Relaxed surfaces of InFNa2Hf2N4 (R-3m)

Miller indices refer to the conventional cell with roughly a = 3.3 Å, c = 40.9 Å. A slab's termination, or an adsorbate's site, needn't be the most stable one. Unless it was free, the lattice is the bulk crystal's, which may come from another functional.

A (0001) slab (2 F, 4 Hf, 2 In, 8 N and 4 Na atoms), relaxed in r2SCAN with the first 8 atoms held:
20
Lattice="3.258 0 0 0 5.643 0 0 0 28.6441" pbc="T T F"
N 0 0 11.927
N 1.629 2.822 11.927
Hf 0 1.881 12.886
Hf 1.629 4.703 12.886
N 1.629 0.941 14.292
N 0 3.762 14.292
In 0 0 15.653
In 1.629 2.822 15.653
Na 0 0.018 7.87
F 1.629 4.744 8.799
F 0 1.819 8.88
Na 0 3.679 10.105
Na 1.629 1 10.211
N 0 1.889 16.993
N 1.629 4.683 17.033
Hf 1.629 0.925 18.363
Hf 0 3.791 18.483
N 0 0.035 19.329
N 1.629 2.786 19.408
Na 0 1.818 20.85

A (1 0 -1 10) slab (5 F, 10 Hf, 5 In, 20 N and 10 Na atoms), relaxed in r2SCAN:
50
Lattice="3.258 0 0 0 16.5716 0 0 0 24.7099" pbc="T T F"
Na 1.629 12.166 7.549
Na 1.629 8.792 7.6
F 0 10.394 7.635
N 0 14.14 7.585
In 1.629 2.085 7.74
N 0 0.575 7.803
N 0 3.765 7.759
Hf 1.629 15.335 7.787
Hf 1.629 5.351 7.936
N 0 6.695 7.921
Na 0 10.461 9.899
N 1.629 15.643 9.867
N 1.629 5.392 10.011
Hf 0 7.151 10.005
F 1.629 12.026 10.009
Na 0 13.632 10.017
Hf 0 0.366 10.061
N 1.629 2.1 10.142
In 0 3.66 10.095
N 1.629 8.432 10.185
N 0 0.672 12.207
N 0 6.985 12.299
Hf 1.629 8.779 12.301
Na 1.629 12.054 12.3
Hf 1.629 1.945 12.409
N 0 3.739 12.411
In 1.629 5.362 12.355
F 0 13.648 12.355
Na 1.629 15.242 12.41
N 0 10.053 12.503
N 1.629 2.292 14.525
In 0 7.065 14.615
N 1.629 8.624 14.568
Hf 0 10.358 14.648
Hf 0 3.574 14.705
N 1.629 5.333 14.699
Na 0 13.664 14.693
F 1.629 15.27 14.701
Na 0 0.263 14.811
N 1.629 11.653 14.842
N 0 4.03 16.788
Hf 1.629 5.374 16.774
N 0 10.15 16.907
Hf 1.629 11.961 16.923
N 0 6.96 16.951
In 1.629 8.64 16.97
F 0 0.33 17.075
Na 1.629 1.933 17.11
N 0 13.156 17.125
Na 1.629 15.13 17.161

A (0001) slab (1 F, 2 Hf, 1 In, 4 N and 2 Na atoms), relaxed in r2SCAN with the first 4 atoms held:
10
Lattice="3.258 0 0 -1.629 2.8215 0 0 0 26.8782" pbc="T T F"
N 0 0 11.927
Hf 0 1.881 12.886
N 1.629 0.941 14.292
In 0 0 15.653
Na 0 0 7.55
F 0 1.881 8.757
Na 1.629 0.941 10.25
N 0 1.881 16.935
Hf 1.629 0.941 18.472
N 0 0 19.239

A (10-17) slab (10 F, 20 Hf, 10 In, 40 N and 20 Na atoms), relaxed in r2SCAN:
100
Lattice="6.516 0 0 -1.629 15.1494 0 0 0 27.7058" pbc="T T F"
F 1.628 3.698 7.353
Na 0.126 5.231 7.474
Na 3.131 5.23 7.478
N 4.886 6.991 7.901
N 1.628 7.061 7.901
Hf -0.01 8.173 8.318
Hf 3.267 8.173 8.318
N 1.629 9.926 8.631
N 4.887 9.912 8.616
In -0.001 11.418 8.795
In 3.258 11.416 8.796
N 4.889 13.048 9.068
N 1.627 13.054 9.069
Na 1.629 2.819 9.33
Hf 0.001 14.594 9.479
Hf 3.257 14.584 9.485
N -0.005 0.758 9.679
N 3.263 0.76 9.679
Na 4.887 2.794 9.665
F -0.042 4.419 9.917
F 3.3 4.419 9.916
Na 1.628 6.03 10.185
Na 4.887 6.055 10.196
N -0.003 8.099 10.417
N 3.26 8.098 10.417
Hf 1.629 9.344 10.823
Hf 4.887 9.348 10.831
N -0.002 11.042 11.169
N 3.26 11.042 11.166
In 1.628 12.593 11.363
In 4.888 12.595 11.365
N 0 14.315 11.541
N 3.258 14.307 11.545
Hf 0.006 0.903 11.798
Hf 3.252 0.903 11.798
N 1.629 2.137 12.19
N 4.887 2.14 12.177
Na 0.007 4.144 12.193
Na 3.251 4.143 12.192
F 1.63 5.72 12.537
F 4.886 5.719 12.547
Na 0 7.3 12.856
Na 3.258 7.3 12.856
N 1.628 9.308 12.988
N 4.887 9.307 12.989
Hf 0.001 10.543 13.387
Hf 3.257 10.544 13.383
N 1.628 12.309 13.658
N 4.888 12.31 13.659
In 0 13.923 13.854
In 3.258 13.924 13.851
N -0.001 0.387 14.046
N 3.259 0.388 14.048
Hf 1.63 2.153 14.323
Hf 4.886 2.154 14.319
N 0 3.39 14.717
N 3.259 3.389 14.718
Na 4.887 5.397 14.85
Na 1.629 5.397 14.85
F 0.001 6.978 15.159
F 3.257 6.978 15.169
Na 1.636 8.554 15.514
Na 4.88 8.553 15.513
N 0 10.558 15.529
N 3.258 10.56 15.516
Hf 1.635 11.794 15.908
Hf 4.881 11.794 15.908
N 0 13.54 16.16
N 3.258 13.531 16.165
In -0.001 0.102 16.341
In 3.259 0.104 16.343
N 1.627 1.655 16.54
N 4.889 1.655 16.537
Hf 0 3.349 16.875
Hf 3.258 3.353 16.883
N 1.627 4.599 17.289
N 4.89 4.599 17.289
Na 0 6.642 17.509
Na 3.259 6.667 17.521
F 1.587 8.278 17.79
F 4.929 8.278 17.788
Na 0 9.903 18.041
N 1.624 11.938 18.026
N 4.892 11.939 18.027
Hf 0.001 13.262 18.221
Hf 3.257 13.253 18.227
Na 3.258 9.878 18.375
N 1.631 14.793 18.636
N 4.885 14.799 18.638
In 1.629 1.281 18.91
In 4.888 1.28 18.911
N 0 2.786 19.09
N 3.258 2.771 19.075
Hf 1.62 4.525 19.387
Hf 4.897 4.524 19.387
N 3.259 5.636 19.805
N 0 5.706 19.805
Na 1.756 7.468 20.228
Na 4.761 7.466 20.232
F 3.259 8.999 20.352
